Relaxed crystal structures

CaSn(PO4)2 (C2/m), relaxed in r2SCAN:
{"group": "C2/m", "cell": {"a": 7.995, "b": 5.278, "c": 7.177, "beta": 91.45}, "sites": [["Ca", "2a", 0, 0, 0], ["Sn", "2c", 0, 0, 0.5], ["P", "4i", 0.3613, 0, 0.7274], ["O", "4i", 0.247, 0, 0.5527], ["O", "4i", 0.2791, 0, 0.9124], ["O", "8j", 0.0257, 0.2588, 0.2861]]}

Ca3PI3 (I4132), relaxed in r2SCAN:
{"group": "I4_132", "cell": {"a": 12.381}, "sites": [["P", "8a", 0.125, 0.125, 0.125], ["Ca", "24g", 0.125, 0.1071, 0.3571], ["I", "24h", 0.125, 0.378, 0.872]]}

Li3Ca2PN4 (P-3m1), relaxed in r2SCAN:
{"group": "P-3m1", "cell": {"a": 6.689, "c": 5.612}, "sites": [["Ca", "1a", 0, 0, 0], ["Ca", "3e", 0.5, 0, 0], ["P", "2d", "1/3", "2/3", 0.6228], ["N", "2d", "1/3", "2/3", 0.3278], ["N", "6i", 0.1927, 0.8073, 0.7305], ["Li", "6i", 0.8328, 0.1672, 0.6175]]}

Li3Ca2PN4 (C2/m), relaxed in r2SCAN:
{"group": "C2/m", "cell": {"a": 12.068, "b": 6.59, "c": 8.398, "beta": 138.78}, "sites": [["Ca", "4i", 0.2396, 0, 0.5139], ["Ca", "4h", 0, 0.2517, 0.5], ["P", "4i", 0.3985, 0, 0.1222], ["N", "4i", 0.247, 0, 0.8168], ["N", "4i", 0.3105, 0, 0.2083], ["N", "8j", 0.5243, 0.2121, 0.2394], ["Li", "4i", 0.8893, 0, 0.1296], ["Li", "8j", 0.1458, 0.2344, 0.1119]]}

Li3Ca2PN4 (C2/m), relaxed in HSEsol:
{"group": "C2/m", "cell": {"a": 11.903, "b": 6.539, "c": 8.283, "beta": 138.52}, "sites": [["Ca", "4i", 0.2393, 0, 0.5112], ["Ca", "4h", 0, 0.2507, 0.5], ["P", "4i", 0.3983, 0, 0.1219], ["N", "4i", 0.2464, 0, 0.8161], ["N", "4i", 0.3104, 0, 0.2099], ["N", "8j", 0.5243, 0.2118, 0.2385], ["Li", "4i", 0.8898, 0, 0.1284], ["Li", "8j", 0.1454, 0.2351, 0.1137]]}

Li3Ca2PN4 (P21/m), relaxed in r2SCAN:
{"group": "P2_1/m", "cell": {"a": 5.883, "b": 6.677, "c": 5.576, "beta": 88.31}, "sites": [["Ca", "2e", 0.4984, 0.75, 0.5586], ["Ca", "2c", 0, 0, 0.5], ["P", "2e", 0.8116, 0.75, 0.1287], ["N", "2e", 0.8077, 0.75, 0.8275], ["N", "2e", 0.0851, 0.75, 0.2168], ["N", "4f", 0.6773, 0.9564, 0.241], ["Li", "2e", 0.8645, 0.25, 0.1222], ["Li", "4f", 0.3278, -0.0311, 0.1131]]}

Li3CaMgPN4 (P21/m), relaxed in HSEsol:
{"group": "P2_1/m", "cell": {"a": 5.792, "b": 6.316, "c": 5.4, "beta": 85.26}, "sites": [["Mg", "2e", 0.528, 0.75, 0.5717], ["Ca", "2c", 0, 0, 0.5], ["P", "2e", 0.801, 0.75, 0.1279], ["N", "2e", 0.7989, 0.75, 0.8188], ["N", "2e", 0.0724, 0.75, 0.1991], ["N", "4f", 0.6617, 0.9626, 0.2571], ["Li", "2e", 0.8579, 0.25, 0.1417], ["Li", "4f", 0.333, 0.9579, 0.118]]}

Li6Ca3MgP2N8 (Pm), relaxed in r2SCAN:
{"group": "Pm", "cell": {"a": 5.855, "b": 6.559, "c": 5.503, "beta": 87.11}, "sites": [["Mg", "1b", 0.5362, 0.5, 0.5641], ["Ca", "1a", 0.5015, 0, 0.4434], ["Ca", "2c", 0.0059, 0.2517, 0.4999], ["P", "1b", 0.8063, 0.5, 0.1274], ["P", "1a", 0.1912, 0, 0.8734], ["N", "1b", 0.7994, 0.5, 0.8205], ["N", "1b", 0.0772, 0.5, 0.2045], ["N", "2c", 0.6689, 0.7041, 0.2522], ["N", "1a", 0.1909, 0, 0.1774], ["N", "1a", 0.9175, 0, 0.7877], ["N", "2c", 0.328, 0.2124, 0.7592], ["Li", "1a", 0.8626, 0, 0.1282], ["Li", "1b", 0.1428, 0.5, 0.8651], ["Li", "2c", 0.3275, 0.7121, 0.1179], ["Li", "2c", 0.6662, 0.2168, 0.8865]]}

Li2CaPN3 (C2/c), relaxed in r2SCAN:
{"group": "C2/c", "cell": {"a": 12.377, "b": 9.637, "c": 5.497, "beta": 113.32}, "sites": [["Ca", "4e", 0, 0.1831, 0.25], ["Ca", "4e", 0, 0.6149, 0.25], ["P", "8f", 0.212, 0.0833, 0.6874], ["N", "8f", 0.3566, 0.0924, 0.8179], ["N", "8f", 0.1414, 0.2221, 0.6956], ["N", "8f", 0.1702, 0.046, 0.3471], ["Li", "8f", 0.187, 0.208, 0.0945], ["Li", "8f", 0.164, 0.3992, 0.5447]]}

Li6Ca3MgP2N8 (P1), relaxed in r2SCAN:
{"group": "P1", "cell": {"a": 5.872, "b": 6.742, "c": 5.474, "alpha": 88.87, "beta": 88.65, "gamma": 90.43}, "sites": [["Mg", "1a", 0.0257, 0.5078, 0.5755], ["Ca", "1a", 0.9892, 0.0028, 0.4371], ["Ca", "1a", 0.4773, 0.2181, 0.4476], ["Ca", "1a", 0.5267, 0.7166, 0.5548], ["P", "1a", 0.2, 0.7036, 0.1481], ["P", "1a", 0.813, 0.2145, 0.8503], ["N", "1a", 0.0919, 0.2325, 0.7586], ["N", "1a", 0.925, 0.6906, 0.2551], ["N", "1a", 0.1993, 0.701, 0.842], ["N", "1a", 0.7894, 0.2048, 0.1516], ["N", "1a", 0.3256, 0.5027, 0.2622], ["N", "1a", 0.6881, 0.0105, 0.7416], ["N", "1a", 0.3286, 0.907, 0.2439], ["N", "1a", 0.6914, 0.4241, 0.7446], ["Li", "1a", 0.0669, 0.3581, 0.1125], ["Li", "1a", 0.8826, 0.7699, 0.9011], ["Li", "1a", 0.2789, 0.0033, 0.8937], ["Li", "1a", 0.6873, 0.4923, 0.1277], ["Li", "1a", 0.367, 0.4293, 0.891], ["Li", "1a", 0.6249, 0.9553, 0.0932]]}

Li6Ca3MgP2N8 (P1), relaxed in r2SCAN:
{"group": "P1", "cell": {"a": 5.934, "b": 6.697, "c": 5.591, "alpha": 89.6, "beta": 91.28, "gamma": 89.95}, "sites": [["Mg", "1a", 0.685, 0.5002, 0.1199], ["Ca", "1a", 0.9877, -0.0105, 0.4462], ["Ca", "1a", 0.4768, 0.2133, 0.4516], ["Ca", "1a", 0.5036, 0.7187, 0.5764], ["P", "1a", 0.2103, 0.7074, 0.14], ["P", "1a", 0.8146, 0.2125, 0.8503], ["N", "1a", 0.0819, 0.2328, 0.7687], ["N", "1a", 0.9392, 0.6866, 0.2291], ["N", "1a", 0.2069, 0.7188, 0.843], ["N", "1a", 0.7936, 0.2048, 0.1505], ["N", "1a", 0.3551, 0.5083, 0.2371], ["N", "1a", 0.6915, 0.0063, 0.741], ["N", "1a", 0.3286, 0.9144, 0.2529], ["N", "1a", 0.6723, 0.4192, 0.7542], ["Li", "1a", 0.0806, 0.3505, 0.1452], ["Li", "1a", 0.9005, 0.7899, 0.8884], ["Li", "1a", 0.2685, 0.0138, 0.9083], ["Li", "1a", -0.0065, 0.5033, 0.6053], ["Li", "1a", 0.328, 0.4288, 0.8667], ["Li", "1a", 0.6225, 0.9568, 0.0894]]}
